Relaxed surfaces of SiTaSe (P4/nmm)

Miller indices refer to the conventional cell with roughly a = 3.4 Å, c = 8.8 Å. A slab's termination, or an adsorbate's site, needn't be the most stable one. Unless it was free, the lattice is the bulk crystal's, which may come from another functional.

A (001) slab (4 Se, 4 Si and 4 Ta atoms), relaxed in r2SCAN+rVV10:
12
Lattice="3.4076 0 0 0 3.4076 0 0 0 30.888" pbc="T T F"
Se 2.556 2.556 7.462
Ta 0.852 0.852 8.72
Si 2.556 0.852 10.699
Si 0.852 2.556 10.699
Ta 2.556 2.556 12.677
Se 0.852 0.852 13.931
Se 2.556 2.556 16.957
Ta 0.852 0.852 18.211
Si 2.556 0.852 20.189
Si 0.852 2.556 20.189
Ta 2.556 2.556 22.168
Se 0.852 0.852 23.426

A (103) slab (10 Se, 10 Si and 10 Ta atoms), relaxed in r2SCAN+rVV10:
30
Lattice="3.4076 0 0 0 13.9697 0 0 0 25.9235" pbc="T T F"
Se 0.852 1.363 7.711
Ta 2.556 3.429 7.727
Si 2.556 6.053 7.799
Se 2.556 9.184 8.84
Si 0.852 4.827 8.993
Ta 0.852 7.377 9.429
Ta 2.556 0.918 9.79
Se 0.852 12.768 9.941
Si 2.556 3.542 10.198
Si 0.852 2.222 11.301
Se 2.556 6.874 11.443
Ta 0.852 4.789 11.733
Ta 2.556 12.283 12.004
Se 0.852 10.168 12.151
Si 2.556 0.911 12.407
Si 0.852 13.569 13.516
Se 2.556 4.312 13.772
Ta 0.852 2.197 13.919
Ta 2.556 9.691 14.19
Se 0.852 7.606 14.481
Si 2.556 12.258 14.623
Si 0.852 10.937 15.726
Se 2.556 1.712 15.983
Ta 0.852 13.561 16.133
Ta 2.556 7.103 16.494
Si 2.556 9.653 16.931
Se 0.852 5.296 17.084
Si 0.852 8.426 18.125
Ta 0.852 11.051 18.196
Se 2.556 13.117 18.212

A (109) slab (22 Se, 22 Si and 22 Ta atoms), relaxed in r2SCAN+rVV10:
66
Lattice="3.4076 0 0 0 32.1119 0 0 0 29.6639" pbc="T T F"
Se 0.852 1.327 8.029
Ta 2.556 3.175 8.917
Se 0.852 30.193 8.945
Ta 2.556 0.052 9.738
Se 0.852 26.897 9.792
Si 2.556 5.537 10.045
Si 0.852 3.929 10.648
Se 0.852 23.597 10.628
Ta 2.556 28.868 10.583
Si 2.556 2.249 11.22
Ta 2.556 25.557 11.428
Se 0.852 20.306 11.481
Si 0.852 0.576 11.665
Se 2.556 8.017 11.944
Ta 0.852 6.109 12.033
Si 2.556 31.02 12.077
Se 0.852 17.01 12.335
Ta 2.556 22.269 12.275
Si 0.852 29.358 12.492
Si 2.556 27.707 12.918
Ta 2.556 18.974 13.127
Ta 0.852 2.729 13.157
Se 0.852 13.714 13.184
Si 0.852 26.056 13.342
Se 2.556 4.772 13.605
Si 2.556 24.409 13.77
Se 0.852 10.452 14.013
Ta 2.556 15.676 13.979
Ta 0.852 31.478 14.009
Si 0.852 22.761 14.194
Si 2.556 21.114 14.621
Se 2.556 1.302 14.743
Ta 2.556 12.379 14.825
Ta 0.852 28.201 14.839
Se 0.852 7.167 14.921
Si 0.852 19.467 15.043
Si 2.556 17.82 15.47
Ta 2.556 9.103 15.655
Ta 0.852 24.905 15.685
Se 2.556 30.128 15.651
Si 0.852 16.172 15.894
Se 0.852 3.697 16.059
Si 2.556 14.524 16.322
Ta 2.556 5.74 16.507
Ta 0.852 21.606 16.537
Se 2.556 26.866 16.48
Si 0.852 12.874 16.746
Si 2.556 11.222 17.172
Se 2.556 23.571 17.329
Ta 0.852 18.312 17.388
Ta 2.556 2.36 17.631
Si 0.852 9.56 17.587
Se 0.852 0.451 17.72
Si 2.556 7.892 17.999
Ta 0.852 15.023 18.236
Se 2.556 20.275 18.183
Si 0.852 6.219 18.444
Si 2.556 4.54 19.016
Se 2.556 16.983 19.035
Ta 0.852 11.712 19.081
Si 0.852 2.932 19.619
Ta 0.852 8.417 19.926
Se 2.556 13.684 19.871
Ta 0.852 5.294 20.747
Se 2.556 10.388 20.719
Se 2.556 7.142 21.635

A (109) slab (32 Se, 32 Si and 32 Ta atoms), relaxed in r2SCAN+rVV10:
96
Lattice="3.4076 0 0 0 32.1119 0 0 0 34.7155" pbc="T T F"
Se 0.852 1.265 7.608
Ta 2.556 3.133 8.518
Se 0.852 30.076 8.526
Ta 2.556 32.071 9.283
Se 0.852 26.768 9.465
Si 2.556 5.468 9.732
Ta 2.556 28.77 10.191
Si 0.852 3.842 10.259
Se 0.852 23.454 10.419
Si 2.556 2.156 10.781
Ta 2.556 25.454 11.134
Si 0.852 0.494 11.199
Se 0.852 20.155 11.425
Si 2.556 30.951 11.641
Ta 0.852 5.926 11.796
Se 2.556 7.801 12.11
Ta 2.556 22.167 12.112
Si 0.852 29.3 12.098
Se 0.852 16.872 12.456
Si 2.556 27.652 12.556
Ta 0.852 2.611 12.707
Si 0.852 26.012 13.029
Ta 2.556 18.883 13.13
Se 2.556 4.592 13.391
Se 0.852 13.611 13.497
Si 2.556 24.373 13.509
Ta 0.852 31.477 13.548
Si 0.852 22.739 14.004
Ta 2.556 15.619 14.173
Se 2.556 1.32 14.345
Se 0.852 10.367 14.528
Si 2.556 21.104 14.502
Ta 0.852 28.188 14.464
Si 0.852 19.473 15.016
Ta 2.556 12.366 15.211
Se 2.556 30.163 15.208
Ta 0.852 24.945 15.405
Si 2.556 17.846 15.533
Se 0.852 7.111 15.583
Si 0.852 16.218 16.061
Se 2.556 26.919 16.145
Ta 2.556 9.116 16.242
Ta 0.852 21.684 16.395
Se 0.852 3.867 16.623
Si 2.556 14.595 16.581
Si 0.852 12.969 17.101
Se 2.556 23.678 17.091
Ta 2.556 5.866 17.294
Ta 0.852 18.443 17.421
Se 0.852 0.63 17.624
Si 2.556 11.34 17.615
Si 0.852 9.714 18.134
Se 2.556 20.442 18.092
Ta 2.556 2.625 18.321
Ta 0.852 15.193 18.473
Se 0.852 29.502 18.57
Si 2.556 8.091 18.655
Se 2.556 17.198 19.132
Si 0.852 6.463 19.183
Ta 2.556 31.476 19.31
Ta 0.852 11.943 19.504
Se 0.852 26.258 19.507
Si 2.556 4.836 19.699
Si 0.852 3.205 20.214
Se 2.556 13.942 20.188
Ta 2.556 28.233 20.251
Se 0.852 22.989 20.37
Ta 0.852 8.689 20.542
Si 2.556 1.57 20.712
Se 2.556 10.698 21.219
Ta 2.556 24.944 21.168
Si 0.852 32.048 21.206
Se 0.852 19.717 21.325
Ta 0.852 5.426 21.585
Si 2.556 30.409 21.687
Ta 2.556 21.698 22.008
Si 0.852 28.768 22.159
Se 2.556 7.436 22.259
Ta 0.852 2.142 22.603
Se 0.852 16.508 22.605
Si 2.556 27.121 22.618
Ta 2.556 18.383 22.92
Si 0.852 25.47 23.074
Se 2.556 4.154 23.291
Si 2.556 23.815 23.517
Ta 0.852 30.967 23.582
Si 0.852 22.153 23.934
Se 2.556 0.855 24.297
Si 2.556 20.467 24.456
Ta 0.852 27.651 24.524
Si 0.852 18.841 24.984
Se 2.556 29.653 25.251
Ta 0.852 24.35 25.432
Ta 0.852 21.176 26.197
Se 2.556 26.345 26.19
Se 2.556 23.043 27.108
